Relaxed crystal structures

Cd2SeS (P3m1), relaxed in r2SCAN+rVV10:
{"group": "P3m1", "cell": {"a": 4.227, "c": 6.896}, "sites": [["Cd", "1a", 0, 0, 0], ["Cd", "1b", "1/3", "2/3", 0.4787], ["Se", "1a", 0, 0, 0.6162], ["S", "1b", "1/3", "2/3", 0.111]]}

Cd2SeS (I-42d), relaxed in r2SCAN+rVV10:
{"group": "I-42d", "cell": {"a": 5.976, "c": 11.941}, "sites": [["S", "4a", 0, 0, 0], ["Se", "4b", 0, 0, 0.5], ["Cd", "8d", 0.2354, 0.25, 0.125]]}

Cd5Te4Se (P3m1), relaxed in r2SCAN+rVV10:
{"group": "P3m1", "cell": {"a": 4.546, "c": 37.244}, "sites": [["Cd", "1a", 0, 0, 0], ["Cd", "1a", 0, 0, 0.1928], ["Cd", "1a", 0, 0, 0.3853], ["Cd", "1a", 0, 0, 0.5902], ["Cd", "1a", 0, 0, 0.795], ["Cd", "1b", "1/3", "2/3", 0.0901], ["Cd", "1b", "1/3", "2/3", 0.2829], ["Cd", "1b", "1/3", "2/3", 0.4877], ["Cd", "1b", "1/3", "2/3", 0.6926], ["Cd", "1b", "1/3", "2/3", 0.8973], ["Te", "1a", 0, 0, 0.1167], ["Te", "1a", 0, 0, 0.3096], ["Te", "1a", 0, 0, 0.5144], ["Te", "1a", 0, 0, 0.7192], ["Te", "1a", 0, 0, 0.9239], ["Te", "1b", "1/3", "2/3", 0.412], ["Te", "1b", "1/3", "2/3", 0.6168], ["Te", "1b", "1/3", "2/3", 0.8216], ["Se", "1b", "1/3", "2/3", 0.019], ["Se", "1b", "1/3", "2/3", 0.2118]]}

Sc2TeSe2 (Immm), relaxed in r2SCAN+rVV10:
{"group": "Immm", "cell": {"a": 3.96, "b": 5.354, "c": 12.522}, "sites": [["Sc", "4i", 0, 0, 0.1687], ["Te", "2b", 0, 0.5, 0.5], ["Se", "4j", 0.5, 0, 0.3142]]}

Sc2TeSe2 (Fddd), relaxed in r2SCAN+rVV10:
{"group": "Fddd", "origin": 1, "cell": {"a": 11.484, "b": 7.764, "c": 23.272}, "sites": [["Sc", "16g", 0, 0, 0.087], ["Sc", "16g", 0, 0, 0.2515], ["Te", "16f", 0, 0.2675, 0], ["Se", "32h", 0.237, 0.0047, 0.0808]]}

Mg2Cd2Te3Se (P-4m2), relaxed in r2SCAN+rVV10:
{"group": "P-4m2", "cell": {"a": 4.514, "c": 12.556}, "sites": [["Se", "1a", 0, 0, 0], ["Mg", "2g", 0, 0.5, 0.1052], ["Te", "2f", 0.5, 0.5, 0.233], ["Cd", "2g", 0, 0.5, 0.6334], ["Te", "1d", 0, 0, 0.5]]}
